Relaxed structures from a DFT study of the D022 Al3Nb(112) / 4 atomic planes of hcp Ru(0001) / D022 Al3Nb(112) junction

They can include metastable forms and reference structures, such as a clean host or a free molecule. Learned potentials proposed many of the starting structures, and made any amorphous part.

The stack (90 Al, 30 Nb and 52 Ru atoms), relaxed in r2SCAN under constraints:
172
Lattice="7.3361 0 0 -2.8349 11.2462 0 0 0 43" pbc="T T F"
Al 5.043 0.553 6.503
Al 2.359 1.492 6.501
Al -0.326 2.431 6.5
Nb 4.332 3.366 6.501
Al 1.653 4.301 6.503
Al -1.032 5.241 6.501
Al 3.62 6.18 6.5
Nb 0.941 7.115 6.501
Al -1.738 8.05 6.503
Al 2.914 8.989 6.501
Al 0.23 9.929 6.5
Nb -2.449 10.864 6.501
Nb 3.321 0.415 8.794
Al 0.642 1.35 8.795
Al 5.293 2.289 8.794
Al 2.609 3.229 8.793
Nb -0.07 4.164 8.794
Al 4.587 5.099 8.795
Al 1.903 6.038 8.794
Al -0.781 6.977 8.793
Nb 3.876 7.912 8.794
Al 1.197 8.848 8.795
Al -1.487 9.787 8.794
Al 3.165 10.726 8.793
Al 1.586 0.284 11.088
Nb 6.244 1.224 11.085
Al 3.568 2.161 11.096
Al 0.88 3.103 11.094
Al 5.528 4.037 11.086
Nb 2.852 4.978 11.105
Al 0.179 5.91 11.108
Al 4.829 6.847 11.102
Al 2.138 7.78 11.097
Nb -0.536 8.718 11.096
Al 4.122 9.656 11.087
Al 1.43 10.598 11.094
Al 7.198 0.166 13.357
Al 4.51 1.079 13.391
Nb 1.839 2.027 13.4
Al 6.479 2.961 13.374
Al 3.797 3.914 13.378
Al 1.128 4.826 13.421
Nb 5.785 5.763 13.425
Al 3.103 6.723 13.408
Al 0.397 7.665 13.406
Al 5.067 8.6 13.388
Nb 2.389 9.519 13.393
Al -0.281 10.463 13.389
Al 0.065 1.917 15.628
Nb 4.726 2.825 15.63
Nb -1.97 10.403 15.617
Al 2.719 11.186 15.648
Al 2.169 3.74 15.746
Al 4.092 5.681 15.685
Nb 1.346 6.606 15.689
Al -1.356 7.473 15.685
Al 2.809 0.979 15.802
Al -0.555 4.595 15.79
Al 3.338 8.556 15.769
Al 0.599 9.382 15.751
Ru 4.042 7.417 17.848
Ru 5.748 3.131 17.934
Ru 0.913 4.037 17.907
Ru 3.5 4.819 17.942
Ru -1.168 5.789 17.939
Ru -0.695 8.355 17.911
Ru 1.929 9.177 17.932
Ru -0.243 10.893 17.942
Ru 5.128 0.623 17.968
Ru 0.511 1.357 17.984
Ru 3.067 2.279 17.977
Ru 4.408 10.052 17.953
Ru 1.404 6.598 18.149
Ru 1.514 2.551 20.048
Ru 4.625 6.003 20.026
Ru 5.071 8.608 20.029
Ru 3.641 0.83 20.069
Ru 6.293 1.695 20.069
Ru 4.177 3.401 20.054
Ru -0.615 4.307 20.084
Ru 2.015 5.126 20.091
Ru -0.163 6.892 20.099
Ru 2.517 7.771 20.086
Ru 0.379 9.466 20.071
Ru 2.92 10.358 20.079
Ru -1.773 11.176 20.062
Ru 0.936 3.975 22.147
Ru 3.615 4.855 22.134
Ru 1.437 6.62 22.142
Ru 4.067 7.439 22.148
Ru 5.225 0.57 22.171
Ru 0.533 1.388 22.154
Ru 3.074 2.28 22.162
Ru 5.717 3.138 22.204
Ru -1.173 5.743 22.207
Ru -0.725 8.345 22.179
Ru 1.938 9.195 22.184
Ru 4.495 10.052 22.164
Ru -0.189 10.916 22.164
Ru 2.048 5.147 24.084
Ru 2.94 10.389 24.25
Ru 3.695 0.854 24.291
Ru 6.381 1.694 24.279
Ru 1.524 2.569 24.302
Ru 4.148 3.392 24.321
Ru 4.619 5.958 24.293
Ru -0.048 6.927 24.29
Ru 2.54 7.708 24.324
Ru 5.04 8.615 24.3
Ru 0.385 9.467 24.256
Ru -1.677 11.123 24.264
Ru -0.59 4.329 24.385
Al 4.015 7.155 26.442
Al 0.655 10.768 26.431
Al 2.862 2.368 26.482
Al 0.122 3.196 26.465
Al 4.817 4.276 26.546
Nb 2.115 5.144 26.544
Al -0.631 6.068 26.549
Al 1.292 8.01 26.487
Al 0.744 0.566 26.585
Nb 5.431 1.346 26.616
Nb -1.266 8.925 26.603
Al 3.399 9.835 26.605
Al 3.743 1.287 28.844
Nb 1.072 2.231 28.84
Al 5.731 3.15 28.844
Al 3.064 4.084 28.827
Al 0.359 5.027 28.825
Nb 5.013 5.987 28.808
Al 2.334 6.923 28.811
Nb 1.623 9.722 28.833
Al -1.049 10.67 28.841
Al 6.435 0.337 28.876
Al -0.336 7.836 28.855
Al 4.319 8.788 28.859
Al 4.711 0.219 31.145
Al 2.032 1.151 31.139
Al 6.677 2.093 31.146
Nb 3.999 3.032 31.138
Al 1.325 3.969 31.136
Al 5.969 4.902 31.131
Al 3.283 5.839 31.125
Nb 0.61 6.772 31.129
Al 5.27 7.712 31.147
Al 2.582 8.646 31.139
Al -0.106 9.588 31.137
Nb 4.555 10.525 31.148
Nb 2.977 0.087 33.44
Al 0.298 1.022 33.441
Al 4.95 1.961 33.44
Al 2.266 2.901 33.438
Nb -0.413 3.836 33.44
Al 4.244 4.771 33.441
Al 1.56 5.71 33.44
Al -1.124 6.649 33.438
Nb 3.533 7.585 33.44
Al 0.854 8.52 33.441
Al -1.83 9.459 33.44
Al 2.821 10.398 33.438
Nb 5.912 0.885 35.732
Al 3.233 1.82 35.734
Al 0.549 2.759 35.732
Al 5.201 3.698 35.731
Nb 2.522 4.633 35.732
Al -0.157 5.569 35.734
Al 4.495 6.508 35.732
Al 1.811 7.447 35.731
Nb -0.868 8.382 35.732
Al 3.789 9.317 35.734
Al 1.104 10.257 35.732
Al -1.58 11.196 35.731

The stack (90 Al, 30 Nb and 52 Ru atoms), relaxed in r2SCAN under constraints:
172
Lattice="7.3361 0 0 -2.8349 11.2462 0 0 0 43" pbc="T T F"
Al 5.043 0.553 6.503
Al 2.359 1.492 6.501
Al -0.326 2.431 6.5
Nb 4.332 3.366 6.501
Al 1.653 4.301 6.503
Al -1.032 5.241 6.501
Al 3.62 6.18 6.5
Nb 0.941 7.115 6.501
Al -1.738 8.05 6.503
Al 2.914 8.989 6.501
Al 0.23 9.929 6.5
Nb -2.449 10.864 6.501
Nb 3.321 0.415 8.794
Al 0.642 1.35 8.795
Al 5.293 2.289 8.794
Al 2.609 3.229 8.793
Nb -0.07 4.164 8.794
Al 4.587 5.099 8.795
Al 1.903 6.038 8.794
Al -0.781 6.977 8.793
Nb 3.876 7.912 8.794
Al 1.197 8.848 8.795
Al -1.487 9.787 8.794
Al 3.165 10.726 8.793
Al 1.582 0.282 11.098
Nb 6.244 1.22 11.095
Al 3.566 2.159 11.087
Al 0.875 3.1 11.094
Al 5.532 4.033 11.088
Nb 2.854 4.973 11.085
Al 0.178 5.91 11.096
Al 4.826 6.851 11.094
Al 2.138 7.785 11.086
Nb -0.538 8.726 11.104
Al 4.125 9.659 11.107
Al 1.438 10.595 11.102
Al 7.18 0.166 13.403
Al 4.51 1.103 13.387
Nb 1.833 2.022 13.393
Al 6.5 2.964 13.388
Al 3.808 3.915 13.358
Al 1.121 4.828 13.39
Nb 5.785 5.775 13.4
Al 3.088 6.709 13.376
Al 0.407 7.662 13.378
Al 5.072 8.575 13.42
Nb 2.394 9.512 13.426
Al -0.288 10.471 13.409
Nb 4.809 2.903 15.621
Al 4.023 5.679 15.628
Nb 1.333 6.571 15.63
Al 2.172 3.694 15.65
Al -1.226 7.489 15.74
Al 0.698 9.428 15.689
Nb -2.042 10.355 15.687
Al 2.587 11.217 15.678
Al 2.779 1.06 15.774
Al 0.04 1.88 15.75
Al -0.57 4.715 15.795
Al 3.381 8.347 15.794
Ru 6.048 0.845 17.909
Ru 1.338 1.659 17.936
Ru 3.813 2.538 17.941
Ru -0.837 3.381 17.934
Ru 2.306 6.872 17.95
Ru 4.825 7.765 17.89
Ru 0.068 8.559 17.932
Ru 2.731 9.526 17.942
Ru 0.607 11.153 17.864
Ru 1.691 4.354 17.967
Ru 4.406 5.087 17.987
Ru -0.364 6.015 17.975
Ru -2.028 10.33 18.15
Ru 4.482 1.094 20.028
Ru 5.43 6.287 20.043
Ru 1.191 9.733 20.043
Ru 1.916 0.242 20.089
Ru -0.22 1.969 20.074
Ru 2.328 2.838 20.073
Ru 4.972 3.658 20.063
Ru 0.193 4.569 20.072
Ru 2.849 5.424 20.055
Ru 0.72 7.153 20.05
Ru 3.313 8.048 20.076
Ru -1.423 8.864 20.098
Ru 3.748 10.633 20.101
Ru 1.764 4.268 22.144
Ru 4.435 5.122 22.133
Ru 2.269 6.892 22.135
Ru 6.044 0.852 22.169
Ru 1.352 1.671 22.161
Ru 3.9 2.54 22.159
Ru -0.802 3.415 22.205
Ru -0.347 6.023 22.189
Ru 4.867 7.708 22.157
Ru 0.126 8.602 22.182
Ru 2.751 9.469 22.191
Ru -2.001 10.332 22.178
Ru 0.652 11.186 22.16
Ru 2.874 5.426 24.084
Ru 3.78 10.67 24.245
Ru 1.991 0.155 24.268
Ru 4.518 1.128 24.299
Ru -0.135 1.971 24.294
Ru 2.34 2.851 24.295
Ru 4.969 3.662 24.324
Ru 5.452 6.229 24.293
Ru 0.777 7.195 24.302
Ru 3.353 7.993 24.346
Ru -1.46 8.881 24.279
Ru 1.209 9.74 24.258
Ru 0.24 4.602 24.366
Al 4.781 7.4 26.44
Al 1.385 11.042 26.438
Al 3.62 2.625 26.483
Al 0.881 3.44 26.457
Nb 2.861 5.393 26.546
Al 0.125 6.324 26.54
Al 2.05 8.259 26.493
Al 1.48 0.804 26.581
Nb 6.185 1.601 26.611
Al 5.57 4.535 26.56
Nb -0.51 9.18 26.603
Al 4.128 10.065 26.606
Al 4.494 1.539 28.845
Nb 1.824 2.481 28.84
Al -0.852 3.4 28.846
Al 3.813 4.337 28.831
Al 1.11 5.278 28.823
Nb -1.572 6.237 28.807
Al 3.086 7.173 28.813
Nb 2.372 9.974 28.833
Al -0.3 10.922 28.844
Al 7.185 0.588 28.875
Al 0.416 8.087 28.855
Al -2.266 9.04 28.857
Al 5.461 0.469 31.146
Al 2.782 1.402 31.14
Al 0.091 2.343 31.146
Nb 4.749 3.283 31.138
Al 2.075 4.22 31.136
Al -0.616 5.153 31.131
Al 4.033 6.09 31.127
Nb 1.361 7.023 31.129
Al -1.315 7.963 31.147
Al 3.332 8.897 31.139
Al 0.644 9.839 31.137
Nb -2.031 10.775 31.148
Nb 3.728 0.338 33.44
Al 1.049 1.273 33.441
Al 5.701 2.212 33.44
Al 3.017 3.152 33.439
Nb 0.338 4.087 33.44
Al 4.995 5.022 33.441
Al 2.311 5.961 33.44
Al -0.374 6.9 33.439
Nb 4.284 7.835 33.44
Al 1.605 8.77 33.441
Al -1.08 9.71 33.44
Al 3.572 10.649 33.439
Al 2.006 0.2 35.731
Nb 6.663 1.136 35.733
Al 3.984 2.071 35.734
Al 1.3 3.01 35.733
Al 5.952 3.949 35.731
Nb 3.273 4.884 35.733
Al 0.594 5.819 35.734
Al 5.246 6.759 35.733
Al 2.561 7.698 35.731
Nb -0.118 8.633 35.733
Al 4.539 9.568 35.734
Al 1.855 10.507 35.733

The stack (90 Al, 30 Nb and 52 Ru atoms), relaxed in r2SCAN under constraints:
172
Lattice="7.3361 0 0 -2.8349 11.2462 0 0 0 43" pbc="T T F"
Al 1.26 0.7 6.5
Nb 5.917 1.635 6.501
Al 3.238 2.57 6.503
Al 0.554 3.509 6.501
Al 5.205 4.449 6.5
Nb 2.526 5.384 6.501
Al -0.153 6.319 6.503
Al 4.499 7.258 6.501
Al 1.815 8.197 6.5
Nb -0.864 9.132 6.501
Al 3.793 10.067 6.503
Al 1.109 11.007 6.501
Al 6.879 0.558 8.794
Al 4.194 1.498 8.793
Nb 1.515 2.433 8.794
Al 6.173 3.368 8.795
Al 3.488 4.307 8.794
Al 0.804 5.246 8.793
Nb 5.461 6.181 8.794
Al 2.782 7.116 8.795
Al 0.098 8.056 8.794
Al 4.75 8.995 8.793
Nb 2.071 9.93 8.794
Al -0.608 10.865 8.795
Al 5.154 0.429 11.106
Al 2.466 1.368 11.103
Al -0.224 2.3 11.098
Nb 4.439 3.238 11.095
Al 1.763 4.175 11.089
Al -0.929 5.116 11.095
Al 3.729 6.052 11.088
Nb 1.049 6.991 11.085
Al -1.629 7.928 11.093
Al 3.021 8.869 11.094
Al 0.334 9.802 11.086
Nb -2.344 10.744 11.103
Nb 3.421 0.279 13.423
Al 0.739 1.244 13.409
Al 5.369 2.184 13.403
Al 2.704 3.117 13.396
Nb 0.029 4.036 13.4
Al 4.694 4.979 13.386
Al 2.007 5.936 13.353
Al -0.688 6.847 13.384
Nb 3.983 7.796 13.399
Al 1.286 8.72 13.38
Al -1.397 9.675 13.374
Al 3.271 10.593 13.416
Nb 2.996 4.918 15.615
Al 0.377 5.731 15.615
Nb -0.473 8.585 15.632
Al 1.721 0.183 15.679
Nb 6.312 1.142 15.687
Al 3.608 1.968 15.692
Al 5.574 3.901 15.749
Al 2.234 7.703 15.66
Al 4.309 9.511 15.746
Al 0.974 3.074 15.808
Al 4.963 6.717 15.797
Al 1.598 10.346 15.758
Ru 3.782 0.182 17.947
Ru 1.642 1.815 17.856
Ru 4.299 2.777 17.915
Ru 2.03 4.491 17.931
Ru 4.72 5.338 17.943
Ru 0.527 8.811 17.949
Ru 3.002 9.668 17.884
Ru -1.671 10.483 17.928
Ru -0.481 3.568 17.958
Ru -0.074 6.248 17.971
Ru 2.642 6.988 17.985
Ru 5.203 7.973 17.979
Ru 6.387 0.999 18.141
Ru 3.18 1.605 20.04
Ru 3.609 4.195 20.043
Ru -0.132 10.255 20.042
Ru 0.593 0.728 20.092
Ru 5.756 2.466 20.094
Ru 1.063 3.309 20.07
Ru -1.069 5.053 20.053
Ru 1.511 5.909 20.058
Ru 4.132 6.794 20.064
Ru -0.602 7.675 20.065
Ru 2.012 8.496 20.099
Ru 4.578 9.387 20.068
Ru 2.45 11.087 20.098
Ru -0.503 3.593 22.142
Ru 4.664 5.343 22.121
Ru -0.028 6.224 22.143
Ru 0.405 8.816 22.147
Ru 3.741 0.158 22.178
Ru 6.326 1.012 22.186
Ru 1.649 1.876 22.181
Ru 4.193 2.764 22.155
Ru 2.083 4.467 22.196
Ru 2.553 7.061 22.21
Ru 5.177 7.934 22.165
Ru 3.03 9.639 22.178
Ru -1.715 10.528 22.171
Ru -1.127 5.058 24.086
Ru 2.475 11.059 24.246
Ru 0.536 0.739 24.253
Ru 3.211 1.594 24.3
Ru 5.718 2.496 24.326
Ru 0.968 3.279 24.304
Ru 3.634 4.252 24.288
Ru 4.113 6.815 24.316
Ru -0.602 7.632 24.298
Ru 1.874 8.512 24.293
Ru 4.56 9.351 24.3
Ru -0.233 10.33 24.275
Ru 1.511 5.879 24.37
Al 4.255 3.067 26.439
Al -2.547 10.693 26.431
Al -0.353 2.21 26.489
Al 1.574 4.149 26.546
Nb -1.17 5.07 26.544
Al 3.462 5.936 26.55
Al 0.816 7.021 26.46
Al -1.919 7.845 26.479
Al 4.882 0.39 26.601
Nb 2.205 1.29 26.605
Nb 2.847 8.867 26.612
Al 0.199 9.654 26.595
Nb 6.653 0.496 28.833
Al 5.941 3.295 28.813
Nb 3.263 4.231 28.81
Al 0.582 5.19 28.825
Al 5.212 6.132 28.829
Al 2.544 7.067 28.845
Nb -0.134 7.986 28.842
Al 4.534 8.93 28.845
Al -0.847 10.794 28.846
Al 3.957 1.429 28.859
Al 1.275 2.382 28.857
Al 1.842 9.88 28.877
Al 1.045 0.631 31.139
Al 5.694 1.572 31.14
Al 3.006 2.506 31.149
Nb 0.329 3.447 31.131
Al 4.993 4.379 31.128
Al 2.307 5.316 31.133
Al -0.385 6.249 31.138
Nb 4.277 7.187 31.139
Al 1.599 8.126 31.147
Al -1.092 9.067 31.141
Al 3.565 10 31.147
Nb 0.886 10.94 31.15
Al 2.769 0.761 33.442
Al 0.085 1.7 33.443
Nb 4.742 2.635 33.442
Al 2.063 3.57 33.44
Al -0.621 4.51 33.442
Al 4.031 5.449 33.443
Nb 1.352 6.384 33.442
Al -1.327 7.319 33.44
Al 3.325 8.258 33.442
Al 0.64 9.198 33.443
Nb -2.039 10.133 33.442
Al 2.618 11.068 33.44
Al 4.486 0.903 35.736
Nb 1.807 1.838 35.734
Al 6.464 2.773 35.733
Al 3.78 3.712 35.734
Al 1.096 4.651 35.736
Nb 5.753 5.586 35.734
Al 3.074 6.522 35.733
Al 0.39 7.461 35.734
Al 5.042 8.4 35.736
Nb 2.363 9.335 35.734
Al -0.316 10.27 35.733
Al 4.336 11.21 35.734

One of the parted halves (45 Al, 15 Nb and 52 Ru atoms), relaxed in r2SCAN with the first 24 atoms held:
112
Lattice="7.3361 0 0 -2.8349 11.2462 0 0 0 43" pbc="T T F"
Al 5.043 0.553 6.503
Al 2.359 1.492 6.501
Al -0.326 2.431 6.5
Nb 4.332 3.366 6.501
Al 1.653 4.301 6.503
Al -1.032 5.241 6.501
Al 3.62 6.18 6.5
Nb 0.941 7.115 6.501
Al -1.738 8.05 6.503
Al 2.914 8.989 6.501
Al 0.23 9.929 6.5
Nb -2.449 10.864 6.501
Nb 3.321 0.415 8.794
Al 0.642 1.35 8.795
Al 5.293 2.289 8.794
Al 2.609 3.229 8.793
Nb -0.07 4.164 8.794
Al 4.587 5.099 8.795
Al 1.903 6.038 8.794
Al -0.781 6.977 8.793
Nb 3.876 7.912 8.794
Al 1.197 8.848 8.795
Al -1.487 9.787 8.794
Al 3.165 10.726 8.793
Al 1.586 0.283 11.088
Nb 6.244 1.224 11.086
Al 3.568 2.16 11.097
Al 0.88 3.102 11.095
Al 5.528 4.036 11.086
Nb 2.851 4.977 11.105
Al 0.179 5.909 11.108
Al 4.829 6.846 11.102
Al 2.137 7.779 11.098
Nb -0.537 8.716 11.096
Al 4.121 9.655 11.088
Al 1.429 10.597 11.094
Al 7.195 0.166 13.359
Al 4.509 1.076 13.393
Nb 1.838 2.025 13.401
Al 6.477 2.959 13.376
Al 3.795 3.913 13.379
Al 1.125 4.825 13.423
Nb 5.783 5.761 13.424
Al 3.103 6.721 13.41
Al 0.398 7.661 13.407
Al 5.064 8.599 13.388
Nb 2.386 9.517 13.392
Al -0.283 10.46 13.388
Al 0.071 1.923 15.631
Nb 4.722 2.821 15.63
Nb -1.97 10.399 15.621
Al 2.165 3.74 15.747
Al 4.096 5.679 15.691
Nb 1.346 6.606 15.695
Al -1.361 7.471 15.68
Al 2.723 11.186 15.653
Al 2.81 0.977 15.806
Al -0.565 4.597 15.798
Al 3.333 8.557 15.774
Al 0.596 9.384 15.756
Ru 5.722 3.133 17.941
Ru 0.895 4.033 17.903
Ru 3.474 4.818 17.932
Ru -1.192 5.792 17.941
Ru 4.016 7.413 17.859
Ru -0.711 8.35 17.908
Ru 1.91 9.168 17.935
Ru 4.377 10.051 17.936
Ru -0.268 10.889 17.939
Ru 5.1 0.623 17.965
Ru 0.482 1.352 17.986
Ru 3.04 2.281 17.978
Ru 1.384 6.595 18.153
Ru 4.587 6.004 20.033
Ru 5.054 8.608 20.016
Ru 3.611 0.832 20.065
Ru 6.254 1.688 20.057
Ru 1.485 2.555 20.052
Ru 4.137 3.419 20.053
Ru -0.629 4.302 20.084
Ru 1.993 5.123 20.093
Ru -0.176 6.892 20.103
Ru 2.482 7.761 20.094
Ru 0.341 9.472 20.064
Ru 2.9 10.354 20.08
Ru -1.807 11.183 20.066
Ru 5.184 0.548 22.195
Ru 0.468 1.401 22.192
Ru 3.056 2.278 22.184
Ru 5.678 3.133 22.188
Ru 0.926 3.993 22.195
Ru 3.553 4.866 22.198
Ru -1.21 5.734 22.198
Ru 1.414 6.594 22.195
Ru 4.032 7.457 22.184
Ru -0.736 8.34 22.194
Ru 1.889 9.197 22.193
Ru 4.479 10.049 22.179
Ru -0.238 10.919 22.183
Ru 3.639 0.824 24.242
Ru 6.269 1.681 24.236
Ru 1.518 2.549 24.241
Ru 4.144 3.418 24.239
Ru -0.616 4.279 24.249
Ru 2.006 5.147 24.238
Ru 4.605 6.008 24.249
Ru -0.119 6.881 24.237
Ru 2.478 7.739 24.236
Ru 5.07 8.61 24.246
Ru 0.349 9.471 24.239
Ru 2.95 10.34 24.24
Ru -1.776 11.197 24.236

One of the parted halves (45 Al and 15 Nb atoms), relaxed in r2SCAN with the first 24 atoms held:
60
Lattice="7.3361 0 0 -2.8349 11.2462 0 0 0 43" pbc="T T F"
Nb 2.977 0.087 33.44
Al 0.298 1.022 33.441
Al 4.95 1.961 33.44
Al 2.266 2.901 33.438
Nb -0.413 3.836 33.44
Al 4.244 4.771 33.441
Al 1.56 5.71 33.44
Al -1.124 6.649 33.438
Nb 3.533 7.585 33.44
Al 0.854 8.52 33.441
Al -1.83 9.459 33.44
Al 2.821 10.398 33.438
Nb 5.912 0.885 35.732
Al 3.233 1.82 35.734
Al 0.549 2.759 35.732
Al 5.201 3.698 35.731
Nb 2.522 4.633 35.732
Al -0.157 5.569 35.734
Al 4.495 6.508 35.732
Al 1.811 7.447 35.731
Nb -0.868 8.382 35.732
Al 3.789 9.317 35.734
Al 1.104 10.257 35.732
Al -1.58 11.196 35.731
Al 0.084 3.331 26.371
Al 4.029 7.081 26.373
Al 0.638 10.829 26.372
Al 0.776 0.478 26.547
Al 4.722 4.226 26.548
Al 1.331 7.975 26.548
Nb 5.495 1.406 26.625
Al 2.81 2.426 26.554
Nb 2.105 5.154 26.625
Al -0.581 6.175 26.555
Nb -1.286 8.903 26.626
Al 3.365 9.924 26.554
Al 3.762 1.276 28.821
Nb 1.076 2.222 28.831
Al 5.74 3.148 28.824
Al 0.371 5.025 28.822
Nb 5.022 5.971 28.831
Al 2.349 6.897 28.823
Al 4.317 8.774 28.821
Nb 1.632 9.72 28.831
Al -1.041 10.646 28.823
Al 6.453 0.331 28.857
Al 3.063 4.079 28.857
Al -0.329 7.83 28.858
Al 4.715 0.215 31.137
Al 2.033 1.148 31.128
Al 6.679 2.09 31.135
Nb 4.002 3.026 31.15
Al 1.324 3.964 31.137
Al 5.979 4.896 31.129
Al 3.289 5.839 31.135
Nb 0.612 6.775 31.149
Al 5.27 7.713 31.137
Al 2.589 8.644 31.128
Al -0.101 9.588 31.135
Nb 4.558 10.524 31.149
